Relaxed structures from a DFT study of SiH4 adsorbed on bare rutile GeO2(110)

They can include metastable forms and reference structures, such as a clean host or a free molecule. Learned potentials proposed many of the starting structures, and made any amorphous part.

A slab (Ge48H4O96Si), relaxed in r2SCAN+rVV10 with the first 72 atoms held:
149
Lattice="10.6193 0 0 3.3333 10.0826 0 0 0 29" pbc="T T F"
O 6.471 0.84 5
O 8.796 2.521 5
O 11.121 4.201 5
O 2.828 5.881 5
O 5.153 7.562 5
O 7.479 9.242 5
Ge 5.308 0 6.067
Ge 7.633 1.681 6.067
Ge 9.959 3.361 6.067
Ge 12.284 5.041 6.067
Ge 3.99 6.722 6.067
Ge 6.316 8.402 6.067
O 8.778 0.096 6.162
O 4.163 1.584 6.163
O 11.103 1.776 6.162
O 6.489 3.264 6.163
O 2.809 3.457 6.162
O 8.814 4.944 6.163
O 5.135 5.137 6.162
O 11.139 6.625 6.163
O 7.46 6.818 6.162
O 2.846 8.305 6.163
O 9.786 8.498 6.162
O 5.171 9.986 6.163
Ge 10.618 0 6.459
Ge 2.324 1.68 6.459
Ge 4.649 3.361 6.459
Ge 6.975 5.041 6.459
Ge 9.3 6.722 6.459
Ge 11.626 8.402 6.459
O 6.47 0.84 7.44
O 8.796 2.52 7.44
O 11.121 4.2 7.44
O 2.827 5.881 7.44
O 5.153 7.561 7.44
O 7.478 9.242 7.44
O 10.617 0 8.256
O 2.323 1.68 8.256
O 4.649 3.361 8.256
O 6.974 5.041 8.256
O 9.299 6.722 8.256
O 11.625 8.402 8.256
Ge 6.47 0.84 9.282
Ge 8.795 2.52 9.282
Ge 11.121 4.2 9.282
Ge 2.827 5.881 9.282
Ge 5.152 7.561 9.282
Ge 7.478 9.242 9.282
O 8.347 0.692 9.391
O 4.593 0.988 9.39
O 10.672 2.372 9.391
O 6.918 2.668 9.39
O 2.378 4.053 9.391
O 9.244 4.349 9.39
O 4.704 5.733 9.391
O 11.569 6.029 9.39
O 7.029 7.413 9.391
O 3.276 7.71 9.39
O 9.355 9.094 9.391
O 5.601 9.39 9.39
Ge 1.161 0.84 9.512
Ge 3.486 2.52 9.512
Ge 5.811 4.201 9.512
Ge 8.137 5.881 9.512
Ge 10.462 7.562 9.512
Ge 12.788 9.242 9.512
O 10.617 -0.001 10.677
O 2.323 1.68 10.677
O 4.649 3.36 10.677
O 6.974 5.041 10.677
O 9.3 6.721 10.677
O 11.625 8.402 10.677
O 6.47 0.84 11.249
O 8.795 2.52 11.247
O 11.126 4.205 11.249
O 5.147 7.558 11.249
O 7.478 9.242 11.247
O 2.827 5.882 11.258
Ge 5.307 0 12.412
Ge 7.633 1.68 12.412
Ge 9.96 3.362 12.404
Ge 1.67 5.045 12.428
Ge 3.984 6.718 12.43
Ge 6.313 8.4 12.404
O 8.739 0.149 12.533
O 4.2 1.531 12.534
O 11.066 1.828 12.531
O 6.526 3.212 12.533
O 2.773 3.506 12.539
O 8.851 4.893 12.532
O 5.099 5.187 12.54
O 11.174 6.576 12.54
O 7.423 6.869 12.532
O 2.881 8.256 12.541
O 9.747 8.55 12.533
O 5.207 9.935 12.533
Ge 10.617 0.001 12.641
Ge 2.323 1.679 12.643
Ge 4.649 3.36 12.643
Ge 6.975 5.041 12.641
Ge 9.299 6.722 12.643
Ge 11.624 8.402 12.643
O 6.47 0.84 13.671
O 8.795 2.52 13.668
O 11.113 4.195 13.662
O 2.825 5.879 13.696
O 5.162 7.568 13.661
O 7.479 9.243 13.668
O 10.614 0.011 14.483
O 2.324 1.673 14.486
O 4.655 3.35 14.485
O 6.984 5.035 14.483
O 9.293 6.726 14.485
O 11.616 8.412 14.485
Ge 6.47 0.84 15.463
Ge 8.793 2.518 15.461
Ge 11.114 4.196 15.451
Ge 2.827 5.881 15.528
Ge 5.158 7.566 15.451
Ge 7.481 9.245 15.461
O 2.326 4.088 15.734
O 4.687 5.791 15.714
O 11.586 5.969 15.733
O 3.324 7.676 15.713
O 8.307 0.743 15.768
O 4.633 0.939 15.769
O 10.63 2.422 15.763
O 6.954 2.615 15.768
Ge 5.811 4.206 15.842
O 9.277 4.293 15.762
O 6.996 7.47 15.761
O 9.32 9.148 15.77
Ge 12.793 9.24 15.842
O 5.643 9.341 15.76
Ge 1.161 0.84 15.858
Ge 3.48 2.525 15.852
Ge 8.136 5.882 15.858
Ge 10.464 7.555 15.852
O 2.324 1.681 16.928
O 4.633 3.388 16.921
O 6.968 5.045 16.925
O 9.3 6.722 16.928
O 11.646 8.379 16.921
O 3.332 10.075 16.925
H 2.77 5.842 17.546
H 4.634 7.196 18.259
Si 3.51 6.371 18.758
H 3.987 5.185 19.491
H 2.53 7.181 19.506

A slab (Ge48H4O96Si), relaxed in r2SCAN+rVV10 with the first 72 atoms held:
149
Lattice="10.6193 0 0 3.3333 10.0826 0 0 0 29" pbc="T T F"
O 6.471 0.84 5
O 8.796 2.521 5
O 11.121 4.201 5
O 2.828 5.881 5
O 5.153 7.562 5
O 7.479 9.242 5
Ge 5.308 0 6.067
Ge 7.633 1.681 6.067
Ge 9.959 3.361 6.067
Ge 12.284 5.041 6.067
Ge 3.99 6.722 6.067
Ge 6.316 8.402 6.067
O 8.778 0.096 6.162
O 4.163 1.584 6.163
O 11.103 1.776 6.162
O 6.489 3.264 6.163
O 2.809 3.457 6.162
O 8.814 4.944 6.163
O 5.135 5.137 6.162
O 11.139 6.625 6.163
O 7.46 6.818 6.162
O 2.846 8.305 6.163
O 9.786 8.498 6.162
O 5.171 9.986 6.163
Ge 10.618 0 6.459
Ge 2.324 1.68 6.459
Ge 4.649 3.361 6.459
Ge 6.975 5.041 6.459
Ge 9.3 6.722 6.459
Ge 11.626 8.402 6.459
O 6.47 0.84 7.44
O 8.796 2.52 7.44
O 11.121 4.2 7.44
O 2.827 5.881 7.44
O 5.153 7.561 7.44
O 7.478 9.242 7.44
O 10.617 0 8.256
O 2.323 1.68 8.256
O 4.649 3.361 8.256
O 6.974 5.041 8.256
O 9.299 6.722 8.256
O 11.625 8.402 8.256
Ge 6.47 0.84 9.282
Ge 8.795 2.52 9.282
Ge 11.121 4.2 9.282
Ge 2.827 5.881 9.282
Ge 5.152 7.561 9.282
Ge 7.478 9.242 9.282
O 8.347 0.692 9.391
O 4.593 0.988 9.39
O 10.672 2.372 9.391
O 6.918 2.668 9.39
O 2.378 4.053 9.391
O 9.244 4.349 9.39
O 4.704 5.733 9.391
O 11.569 6.029 9.39
O 7.029 7.413 9.391
O 3.276 7.71 9.39
O 9.355 9.094 9.391
O 5.601 9.39 9.39
Ge 1.161 0.84 9.512
Ge 3.486 2.52 9.512
Ge 5.811 4.201 9.512
Ge 8.137 5.881 9.512
Ge 10.462 7.562 9.512
Ge 12.788 9.242 9.512
O 10.617 -0.001 10.677
O 2.323 1.68 10.677
O 4.649 3.36 10.677
O 6.974 5.041 10.677
O 9.3 6.721 10.677
O 11.625 8.402 10.677
O 6.464 0.834 11.249
O 8.796 2.521 11.247
O 11.121 4.2 11.249
O 2.827 5.88 11.246
O 5.159 7.566 11.249
O 7.478 9.241 11.261
Ge 7.631 1.678 12.402
Ge 9.958 3.36 12.412
Ge 12.284 5.04 12.412
Ge 3.992 6.723 12.402
Ge 6.322 8.406 12.433
Ge 8.634 10.077 12.433
O 8.741 0.147 12.533
O 4.198 1.534 12.54
O 11.065 1.828 12.535
O 6.525 3.213 12.53
O 2.772 3.509 12.535
O 8.852 4.892 12.532
O 5.097 5.188 12.533
O 11.177 6.572 12.532
O 7.425 6.867 12.542
O 2.882 8.254 12.531
O 9.75 8.547 12.542
O 5.206 9.936 12.54
Ge 10.617 -0.001 12.643
Ge 2.323 1.679 12.646
Ge 4.649 3.361 12.643
Ge 6.974 5.039 12.64
Ge 9.3 6.72 12.642
Ge 11.626 8.401 12.64
O 6.479 0.848 13.659
O 8.796 2.522 13.667
O 11.121 4.201 13.671
O 2.825 5.881 13.667
O 5.141 7.556 13.659
O 7.477 9.243 13.705
O 10.611 0.002 14.485
O 2.319 1.686 14.487
O 4.648 3.367 14.485
O 6.978 5.027 14.482
O 9.309 6.708 14.485
O 11.636 8.394 14.482
Ge 6.478 0.845 15.447
Ge 5.145 7.555 15.447
Ge 8.8 2.523 15.46
Ge 11.122 4.199 15.463
Ge 2.823 5.878 15.46
Ge 7.48 9.239 15.546
O 4.65 0.953 15.736
O 6.975 7.44 15.715
O 9.347 9.154 15.715
O 5.616 9.325 15.736
O 8.315 0.747 15.758
O 10.637 2.425 15.767
O 6.963 2.619 15.762
O 2.339 4.103 15.767
O 9.285 4.301 15.77
O 4.662 5.781 15.758
Ge 8.128 5.882 15.84
O 11.602 5.975 15.77
Ge 10.464 7.57 15.84
O 3.309 7.652 15.762
Ge 1.164 0.831 15.853
Ge 3.493 2.514 15.853
Ge 5.811 4.199 15.858
Ge 12.789 9.242 15.858
O 10.617 -0.001 16.929
O 2.339 1.657 16.924
O 4.649 3.36 16.929
O 6.975 5.043 16.925
O 9.271 6.76 16.918
O 11.622 8.401 16.926
H 7.461 9.268 17.481
Si 7.85 8.716 18.848
H 7.296 7.353 18.925
H 9.318 8.813 18.937
H 7.168 9.656 19.764

A slab (Ge48H4O96Si), relaxed in r2SCAN+rVV10 with the first 72 atoms held:
149
Lattice="10.6193 0 0 3.3333 10.0826 0 0 0 29" pbc="T T F"
O 6.471 0.84 5
O 8.796 2.521 5
O 11.121 4.201 5
O 2.828 5.881 5
O 5.153 7.562 5
O 7.479 9.242 5
Ge 5.308 0 6.067
Ge 7.633 1.681 6.067
Ge 9.959 3.361 6.067
Ge 12.284 5.041 6.067
Ge 3.99 6.722 6.067
Ge 6.316 8.402 6.067
O 8.778 0.096 6.162
O 4.163 1.584 6.163
O 11.103 1.776 6.162
O 6.489 3.264 6.163
O 2.809 3.457 6.162
O 8.814 4.944 6.163
O 5.135 5.137 6.162
O 11.139 6.625 6.163
O 7.46 6.818 6.162
O 2.846 8.305 6.163
O 9.786 8.498 6.162
O 5.171 9.986 6.163
Ge 10.618 0 6.459
Ge 2.324 1.68 6.459
Ge 4.649 3.361 6.459
Ge 6.975 5.041 6.459
Ge 9.3 6.722 6.459
Ge 11.626 8.402 6.459
O 6.47 0.84 7.44
O 8.796 2.52 7.44
O 11.121 4.2 7.44
O 2.827 5.881 7.44
O 5.153 7.561 7.44
O 7.478 9.242 7.44
O 10.617 0 8.256
O 2.323 1.68 8.256
O 4.649 3.361 8.256
O 6.974 5.041 8.256
O 9.299 6.722 8.256
O 11.625 8.402 8.256
Ge 6.47 0.84 9.282
Ge 8.795 2.52 9.282
Ge 11.121 4.2 9.282
Ge 2.827 5.881 9.282
Ge 5.152 7.561 9.282
Ge 7.478 9.242 9.282
O 8.347 0.692 9.391
O 4.593 0.988 9.39
O 10.672 2.372 9.391
O 6.918 2.668 9.39
O 2.378 4.053 9.391
O 9.244 4.349 9.39
O 4.704 5.733 9.391
O 11.569 6.029 9.39
O 7.029 7.413 9.391
O 3.276 7.71 9.39
O 9.355 9.094 9.391
O 5.601 9.39 9.39
Ge 1.161 0.84 9.512
Ge 3.486 2.52 9.512
Ge 5.811 4.201 9.512
Ge 8.137 5.881 9.512
Ge 10.462 7.562 9.512
Ge 12.788 9.242 9.512
O 10.617 -0.001 10.677
O 2.323 1.68 10.677
O 4.649 3.36 10.677
O 6.974 5.041 10.677
O 9.3 6.721 10.677
O 11.625 8.402 10.677
O 6.475 0.844 11.249
O 11.115 4.197 11.249
O 2.827 5.882 11.247
O 5.152 7.562 11.249
O 7.477 9.242 11.247
O 8.795 2.521 11.258
Ge 5.309 0.001 12.404
Ge 7.638 1.684 12.428
Ge 9.953 3.357 12.43
Ge 12.281 5.04 12.404
Ge 3.989 6.721 12.412
Ge 6.315 8.402 12.412
O 8.741 0.145 12.539
O 4.2 1.532 12.532
O 11.067 1.826 12.54
O 6.523 3.215 12.54
O 2.772 3.508 12.532
O 8.849 4.896 12.541
O 5.096 5.19 12.533
O 11.176 6.575 12.533
O 7.422 6.871 12.532
O 2.882 8.253 12.534
O 9.748 8.55 12.531
O 5.208 9.934 12.534
Ge 10.617 -0.001 12.643
Ge 2.324 1.68 12.641
Ge 4.648 3.361 12.643
Ge 6.973 5.042 12.642
Ge 9.299 6.723 12.641
Ge 11.624 8.401 12.643
O 6.462 0.834 13.661
O 8.793 2.519 13.696
O 11.131 4.208 13.66
O 2.828 5.882 13.668
O 5.152 7.562 13.67
O 7.477 9.241 13.667
O 2.332 1.675 14.483
O 4.641 3.365 14.485
O 6.965 5.052 14.484
O 9.296 6.734 14.483
O 11.626 8.395 14.485
O 3.337 10.072 14.484
Ge 6.463 0.836 15.451
Ge 8.795 2.521 15.527
Ge 11.126 4.206 15.451
Ge 2.83 5.884 15.46
Ge 5.152 7.562 15.463
Ge 7.475 9.241 15.46
O 8.294 0.728 15.734
O 10.655 2.43 15.714
O 6.935 2.609 15.732
O 9.292 4.316 15.711
Ge 1.16 0.846 15.842
O 4.626 0.933 15.761
O 2.344 4.109 15.76
O 4.669 5.787 15.769
Ge 8.141 5.88 15.841
O 11.611 5.981 15.759
O 6.99 7.465 15.767
O 3.315 7.661 15.768
O 9.312 9.144 15.762
O 5.636 9.338 15.766
Ge 3.485 2.522 15.857
Ge 5.813 4.195 15.851
Ge 10.463 7.562 15.857
Ge 12.781 9.247 15.851
O 10.602 0.028 16.921
O 2.317 1.684 16.925
O 4.649 3.361 16.928
O 6.995 5.018 16.92
O 9.301 6.715 16.924
O 11.625 8.402 16.928
H 8.741 2.481 17.547
H 10.602 3.846 18.255
Si 9.474 3.026 18.757
H 9.948 1.845 19.503
H 8.49 3.842 19.491

A slab (Ge48H4O96Si), relaxed in r2SCAN+rVV10 with the first 72 atoms held:
149
Lattice="10.6193 0 0 3.3333 10.0826 0 0 0 29" pbc="T T F"
O 6.471 0.84 5
O 8.796 2.521 5
O 11.121 4.201 5
O 2.828 5.881 5
O 5.153 7.562 5
O 7.479 9.242 5
Ge 5.308 0 6.067
Ge 7.633 1.681 6.067
Ge 9.959 3.361 6.067
Ge 12.284 5.041 6.067
Ge 3.99 6.722 6.067
Ge 6.316 8.402 6.067
O 8.778 0.096 6.162
O 4.163 1.584 6.163
O 11.103 1.776 6.162
O 6.489 3.264 6.163
O 2.809 3.457 6.162
O 8.814 4.944 6.163
O 5.135 5.137 6.162
O 11.139 6.625 6.163
O 7.46 6.818 6.162
O 2.846 8.305 6.163
O 9.786 8.498 6.162
O 5.171 9.986 6.163
Ge 10.618 0 6.459
Ge 2.324 1.68 6.459
Ge 4.649 3.361 6.459
Ge 6.975 5.041 6.459
Ge 9.3 6.722 6.459
Ge 11.626 8.402 6.459
O 6.47 0.84 7.44
O 8.796 2.52 7.44
O 11.121 4.2 7.44
O 2.827 5.881 7.44
O 5.153 7.561 7.44
O 7.478 9.242 7.44
O 10.617 0 8.256
O 2.323 1.68 8.256
O 4.649 3.361 8.256
O 6.974 5.041 8.256
O 9.299 6.722 8.256
O 11.625 8.402 8.256
Ge 6.47 0.84 9.282
Ge 8.795 2.52 9.282
Ge 11.121 4.2 9.282
Ge 2.827 5.881 9.282
Ge 5.152 7.561 9.282
Ge 7.478 9.242 9.282
O 8.347 0.692 9.391
O 4.593 0.988 9.39
O 10.672 2.372 9.391
O 6.918 2.668 9.39
O 2.378 4.053 9.391
O 9.244 4.349 9.39
O 4.704 5.733 9.391
O 11.569 6.029 9.39
O 7.029 7.413 9.391
O 3.276 7.71 9.39
O 9.355 9.094 9.391
O 5.601 9.39 9.39
Ge 1.161 0.84 9.512
Ge 3.486 2.52 9.512
Ge 5.811 4.201 9.512
Ge 8.137 5.881 9.512
Ge 10.462 7.562 9.512
Ge 12.788 9.242 9.512
O 10.617 -0.001 10.677
O 2.323 1.68 10.677
O 4.649 3.36 10.677
O 6.974 5.041 10.677
O 9.3 6.721 10.677
O 11.625 8.402 10.677
O 6.478 0.843 11.249
O 11.115 4.194 11.249
O 2.828 5.881 11.246
O 5.153 7.56 11.25
O 7.478 9.24 11.246
O 8.796 2.519 11.261
Ge 5.31 0.001 12.402
Ge 7.64 1.685 12.433
Ge 9.951 3.355 12.433
Ge 12.282 5.039 12.402
Ge 3.99 6.72 12.412
Ge 6.316 8.401 12.412
O 8.743 0.145 12.543
O 4.2 1.532 12.529
O 11.068 1.824 12.543
O 6.524 3.214 12.539
O 2.773 3.508 12.534
O 8.85 4.895 12.539
O 5.097 5.189 12.536
O 11.176 6.573 12.529
O 7.423 6.869 12.536
O 2.883 8.252 12.531
O 9.748 8.549 12.534
O 5.209 9.933 12.531
Ge 2.325 1.679 12.64
Ge 4.649 3.36 12.643
Ge 6.975 5.04 12.645
Ge 9.3 6.721 12.642
Ge 11.625 8.4 12.64
Ge 3.332 10.08 12.641
O 6.458 0.835 13.658
O 8.794 2.522 13.705
O 11.129 4.21 13.658
O 2.828 5.883 13.667
O 5.152 7.562 13.671
O 7.476 9.242 13.667
O 2.337 1.67 14.482
O 4.644 3.36 14.485
O 6.971 5.045 14.487
O 9.301 6.725 14.485
O 11.63 8.386 14.482
O 3.342 10.066 14.484
Ge 6.463 0.832 15.446
Ge 11.13 4.205 15.446
Ge 8.799 2.515 15.546
Ge 2.832 5.883 15.46
Ge 5.154 7.559 15.463
Ge 7.474 9.238 15.46
O 8.294 0.716 15.711
O 10.666 2.43 15.711
O 6.935 2.601 15.739
O 9.303 4.312 15.739
Ge 1.162 0.847 15.839
O 4.627 0.929 15.763
O 2.347 4.106 15.757
O 4.67 5.785 15.766
O 11.615 5.978 15.763
O 6.991 7.462 15.766
O 3.317 7.66 15.773
O 9.313 9.141 15.757
Ge 12.78 9.242 15.838
O 5.635 9.335 15.773
Ge 3.488 2.519 15.857
Ge 5.815 4.19 15.852
Ge 8.145 5.874 15.852
Ge 10.462 7.559 15.857
O 10.588 0.039 16.918
O 2.32 1.679 16.925
O 4.649 3.36 16.928
O 6.99 5.018 16.923
O 9.3 6.721 16.928
O 11.626 8.404 16.925
H 8.784 2.54 17.478
Si 9.167 1.984 18.845
H 8.61 0.622 18.919
H 10.634 2.074 18.941
H 8.482 2.923 19.759

A slab (Ge48H4O96Si), relaxed in r2SCAN+rVV10 with the first 72 atoms held:
149
Lattice="10.6193 0 0 3.3333 10.0826 0 0 0 29" pbc="T T F"
O 6.471 0.84 5
O 8.796 2.521 5
O 11.121 4.201 5
O 2.828 5.881 5
O 5.153 7.562 5
O 7.479 9.242 5
Ge 5.308 0 6.067
Ge 7.633 1.681 6.067
Ge 9.959 3.361 6.067
Ge 12.284 5.041 6.067
Ge 3.99 6.722 6.067
Ge 6.316 8.402 6.067
O 8.778 0.096 6.162
O 4.163 1.584 6.163
O 11.103 1.776 6.162
O 6.489 3.264 6.163
O 2.809 3.457 6.162
O 8.814 4.944 6.163
O 5.135 5.137 6.162
O 11.139 6.625 6.163
O 7.46 6.818 6.162
O 2.846 8.305 6.163
O 9.786 8.498 6.162
O 5.171 9.986 6.163
Ge 10.618 0 6.459
Ge 2.324 1.68 6.459
Ge 4.649 3.361 6.459
Ge 6.975 5.041 6.459
Ge 9.3 6.722 6.459
Ge 11.626 8.402 6.459
O 6.47 0.84 7.44
O 8.796 2.52 7.44
O 11.121 4.2 7.44
O 2.827 5.881 7.44
O 5.153 7.561 7.44
O 7.478 9.242 7.44
O 10.617 0 8.256
O 2.323 1.68 8.256
O 4.649 3.361 8.256
O 6.974 5.041 8.256
O 9.299 6.722 8.256
O 11.625 8.402 8.256
Ge 6.47 0.84 9.282
Ge 8.795 2.52 9.282
Ge 11.121 4.2 9.282
Ge 2.827 5.881 9.282
Ge 5.152 7.561 9.282
Ge 7.478 9.242 9.282
O 8.347 0.692 9.391
O 4.593 0.988 9.39
O 10.672 2.372 9.391
O 6.918 2.668 9.39
O 2.378 4.053 9.391
O 9.244 4.349 9.39
O 4.704 5.733 9.391
O 11.569 6.029 9.39
O 7.029 7.413 9.391
O 3.276 7.71 9.39
O 9.355 9.094 9.391
O 5.601 9.39 9.39
Ge 1.161 0.84 9.512
Ge 3.486 2.52 9.512
Ge 5.811 4.201 9.512
Ge 8.137 5.881 9.512
Ge 10.462 7.562 9.512
Ge 12.788 9.242 9.512
O 10.617 -0.001 10.677
O 2.323 1.68 10.677
O 4.649 3.36 10.677
O 6.974 5.041 10.677
O 9.3 6.721 10.677
O 11.625 8.402 10.677
O 6.473 0.834 11.244
O 5.157 7.557 11.244
O 7.479 9.24 11.249
O 8.814 2.542 11.255
O 11.119 4.204 11.274
O 2.8 5.87 11.255
Ge 5.306 0.005 12.412
Ge 7.644 1.689 12.387
Ge 3.978 6.713 12.387
Ge 6.31 8.405 12.412
O 8.743 0.148 12.52
O 4.203 1.529 12.533
O 11.072 1.816 12.549
O 6.522 3.212 12.522
Ge 9.991 3.378 12.488
O 2.781 3.499 12.549
Ge 12.257 5.016 12.488
O 5.096 5.187 12.52
O 7.428 6.875 12.545
O 2.884 8.257 12.522
O 9.741 8.546 12.545
O 5.21 9.931 12.533
Ge 4.649 3.359 12.642
O 8.844 4.91 12.562
Ge 6.967 5.039 12.608
O 11.162 6.586 12.562
Ge 9.3 6.72 12.629
Ge 11.629 8.408 12.608
Ge 3.333 10.081 12.642
Ge 2.323 1.681 12.65
O 6.47 0.835 13.664
O 8.77 2.507 13.65
O 2.847 5.901 13.65
O 5.157 7.56 13.664
O 7.478 9.242 13.67
O 11.121 4.201 13.759
O 2.341 1.656 14.491
O 4.669 3.347 14.488
O 6.93 5.046 14.45
O 9.287 6.738 14.532
O 11.634 8.445 14.45
O 3.338 10.058 14.488
Ge 8.779 2.518 15.434
Ge 2.835 5.896 15.434
Ge 6.465 0.834 15.457
Ge 5.16 7.565 15.457
Ge 7.476 9.245 15.458
O 10.576 2.373 15.695
O 2.409 4.145 15.695
O 9.199 4.293 15.68
Ge 8.088 5.812 15.723
O 11.637 6.054 15.679
Ge 10.543 7.586 15.721
O 8.295 0.736 15.759
Ge 1.136 0.868 15.848
O 4.636 0.921 15.786
Ge 3.467 2.552 15.848
O 6.942 2.611 15.758
Ge 11.125 4.195 15.847
O 4.678 5.797 15.759
O 7.023 7.453 15.769
O 3.322 7.67 15.758
O 9.319 9.113 15.767
O 5.651 9.328 15.786
Ge 5.786 4.187 15.865
Ge 12.809 9.262 15.865
O 2.288 1.729 16.916
O 4.648 3.346 16.942
O 6.968 5.062 16.903
O 9.342 6.666 16.934
O 11.606 8.414 16.903
O 3.345 10.078 16.942
H 11.1 4.23 17.374
Si 9.338 6.692 18.624
H 8.551 7.872 19.05
H 8.711 5.438 19.074
H 10.741 6.797 19.063

A slab (Ge48H4O96Si), relaxed in r2SCAN+rVV10 with the first 72 atoms held:
149
Lattice="10.6193 0 0 3.3333 10.0826 0 0 0 29" pbc="T T F"
O 6.471 0.84 5
O 8.796 2.521 5
O 11.121 4.201 5
O 2.828 5.881 5
O 5.153 7.562 5
O 7.479 9.242 5
Ge 5.308 0 6.067
Ge 7.633 1.681 6.067
Ge 9.959 3.361 6.067
Ge 12.284 5.041 6.067
Ge 3.99 6.722 6.067
Ge 6.316 8.402 6.067
O 8.778 0.096 6.162
O 4.163 1.584 6.163
O 11.103 1.776 6.162
O 6.489 3.264 6.163
O 2.809 3.457 6.162
O 8.814 4.944 6.163
O 5.135 5.137 6.162
O 11.139 6.625 6.163
O 7.46 6.818 6.162
O 2.846 8.305 6.163
O 9.786 8.498 6.162
O 5.171 9.986 6.163
Ge 10.618 0 6.459
Ge 2.324 1.68 6.459
Ge 4.649 3.361 6.459
Ge 6.975 5.041 6.459
Ge 9.3 6.722 6.459
Ge 11.626 8.402 6.459
O 6.47 0.84 7.44
O 8.796 2.52 7.44
O 11.121 4.2 7.44
O 2.827 5.881 7.44
O 5.153 7.561 7.44
O 7.478 9.242 7.44
O 10.617 0 8.256
O 2.323 1.68 8.256
O 4.649 3.361 8.256
O 6.974 5.041 8.256
O 9.299 6.722 8.256
O 11.625 8.402 8.256
Ge 6.47 0.84 9.282
Ge 8.795 2.52 9.282
Ge 11.121 4.2 9.282
Ge 2.827 5.881 9.282
Ge 5.152 7.561 9.282
Ge 7.478 9.242 9.282
O 8.347 0.692 9.391
O 4.593 0.988 9.39
O 10.672 2.372 9.391
O 6.918 2.668 9.39
O 2.378 4.053 9.391
O 9.244 4.349 9.39
O 4.704 5.733 9.391
O 11.569 6.029 9.39
O 7.029 7.413 9.391
O 3.276 7.71 9.39
O 9.355 9.094 9.391
O 5.601 9.39 9.39
Ge 1.161 0.84 9.512
Ge 3.486 2.52 9.512
Ge 5.811 4.201 9.512
Ge 8.137 5.881 9.512
Ge 10.462 7.562 9.512
Ge 12.788 9.242 9.512
O 10.617 -0.001 10.677
O 2.323 1.68 10.677
O 4.649 3.36 10.677
O 6.974 5.041 10.677
O 9.3 6.721 10.677
O 11.625 8.402 10.677
O 2.824 5.888 11.244
O 5.15 7.564 11.249
O 7.473 9.247 11.243
O 6.496 0.852 11.255
O 8.797 2.518 11.274
O 11.101 4.179 11.255
Ge 5.319 0.008 12.387
Ge 12.272 5.033 12.387
Ge 3.991 6.716 12.412
Ge 6.32 8.399 12.412
O 4.201 1.535 12.52
Ge 7.659 1.706 12.488
Ge 9.925 3.344 12.488
O 2.775 3.509 12.521
O 8.844 4.905 12.55
O 5.094 5.192 12.532
O 11.174 6.573 12.521
O 7.42 6.874 12.532
O 2.889 8.257 12.546
O 9.747 8.547 12.521
O 5.202 9.93 12.546
Ge 10.615 0.001 12.629
O 8.754 0.136 12.561
Ge 2.33 1.683 12.607
O 11.072 1.811 12.562
O 6.516 3.223 12.55
Ge 4.648 3.363 12.642
Ge 6.974 5.041 12.65
Ge 9.297 6.723 12.641
Ge 11.621 8.396 12.609
O 6.45 0.82 13.651
O 11.146 4.214 13.65
O 2.827 5.886 13.664
O 5.152 7.561 13.669
O 7.474 9.243 13.663
O 8.795 2.52 13.758
O 2.367 1.678 14.449
O 4.627 3.375 14.489
O 6.955 5.067 14.49
O 9.292 6.747 14.487
O 11.616 8.36 14.452
O 3.34 10.066 14.532
Ge 6.463 0.825 15.434
Ge 11.137 4.204 15.434
Ge 2.832 5.888 15.457
Ge 5.155 7.559 15.457
Ge 7.47 9.24 15.456
O 8.28 0.668 15.683
Ge 1.208 0.91 15.714
O 10.716 2.429 15.679
O 6.888 2.577 15.695
O 9.34 4.35 15.695
Ge 12.706 9.218 15.728
O 4.618 0.926 15.759
Ge 8.791 2.528 15.85
O 2.354 4.11 15.76
Ge 5.829 4.169 15.847
O 4.66 5.8 15.786
Ge 8.16 5.854 15.848
O 11.621 5.986 15.758
O 6.979 7.476 15.788
O 3.311 7.692 15.772
O 9.307 9.135 15.758
O 5.608 9.352 15.76
Ge 3.51 2.534 15.867
Ge 10.44 7.543 15.863
O 10.587 0.058 16.934
O 2.325 1.657 16.902
O 4.649 3.375 16.943
O 7.008 4.992 16.916
O 9.285 6.726 16.941
O 11.639 8.391 16.904
H 8.814 2.495 17.375
Si 0.116 0.023 18.618
H 4.595 9.226 18.945
H 10.973 1.403 19.078
H 12.805 9.557 19.14
